Relaxed structures: Al0.125Ga0.875N/Al0.6875Ga0.3125N on GaN(0001)

Each layer is strained to the substrate's lattice, and an alloy is one quasirandom cell.

A superlattice of the two layers (Al21Ga27N48), relaxed in r2SCAN:
96
Lattice="6.364 0 0 -3.182 5.5114 0 0 0 30.4401" pbc="T T T"
N 3.179 1.839 0.616
N 0.004 1.879 0.633
N -1.555 4.573 0.628
N 1.556 4.569 0.631
Ga 4.774 0.917 1.245
Al 0 3.675 1.247
Ga 1.59 0.916 1.254
Ga 3.183 3.676 1.253
N 1.592 0.918 3.211
N 4.773 0.918 3.206
N 0 3.675 3.152
N 3.183 3.675 3.213
Ga 0 1.845 3.823
Ga 3.183 1.836 3.838
Ga -1.583 4.59 3.83
Ga 1.584 4.59 3.828
N 0 1.84 5.783
N 3.182 1.835 5.802
N -1.586 4.593 5.795
N 1.587 4.593 5.793
Ga 1.586 0.92 6.427
Ga 4.778 0.919 6.427
Ga 0.001 3.671 6.429
Ga 3.182 3.677 6.418
N 1.553 0.938 8.397
N 4.812 0.938 8.397
N 0.001 3.633 8.392
N 3.182 3.678 8.377
Al 0 1.84 9.004
Ga 3.182 1.835 8.994
Ga -1.587 4.592 9.004
Ga 1.587 4.593 9.007
N 3.182 1.837 10.949
N 0 1.88 10.913
N -1.555 4.574 10.967
N 1.556 4.574 10.971
Ga 1.583 0.921 11.562
Ga 4.78 0.923 11.566
Al -0.001 3.669 11.558
Ga 3.184 3.677 11.57
N 1.587 0.917 13.52
N 4.775 0.92 13.529
N -0.003 3.671 13.463
N 3.183 3.676 13.525
Ga 0.002 1.846 14.148
Ga 3.178 1.838 14.149
Ga -1.584 4.589 14.148
Ga 1.582 4.586 14.138
N 0.035 1.861 16.112
N 3.145 1.857 16.109
N 1.586 4.549 16.104
N -1.588 4.591 16.125
Al 1.591 0.916 16.686
Ga 4.77 0.915 16.689
Al -0.001 3.677 16.694
Al 3.181 3.675 16.681
N 1.592 0.917 18.583
N 4.77 0.916 18.644
N 0 3.677 18.591
N 3.18 3.675 18.578
Al 0.005 1.839 19.157
Al 3.175 1.843 19.165
Al -1.596 4.592 19.154
Al 1.594 4.585 19.173
N 0.005 1.837 21.042
N -1.628 4.575 21.05
N 3.177 1.878 21.059
N 1.626 4.57 21.07
Ga 1.592 0.916 21.687
Ga 4.772 0.922 21.677
Ga -0.006 3.675 21.678
Al 3.187 3.673 21.675
N 4.774 0.96 23.641
N -0.037 3.655 23.635
N 3.223 3.654 23.578
N 1.592 0.916 23.655
Al 0.005 1.838 24.209
Al 3.18 1.845 24.201
Al -1.596 4.59 24.208
Ga 1.599 4.586 24.2
N 0.037 1.858 26.101
N 3.147 1.863 26.098
N -1.594 4.592 26.113
N 1.595 4.551 26.151
Al 1.591 0.918 26.691
Ga 4.774 0.925 26.704
Al -0.006 3.672 26.696
Al 3.189 3.673 26.706
N 1.59 0.917 28.592
N -0.002 3.673 28.591
N 3.186 3.675 28.601
N 4.775 0.92 28.656
Al 0.007 1.843 29.179
Al 3.177 1.84 29.172
Al -1.587 4.592 29.17
Al 1.588 4.584 29.175
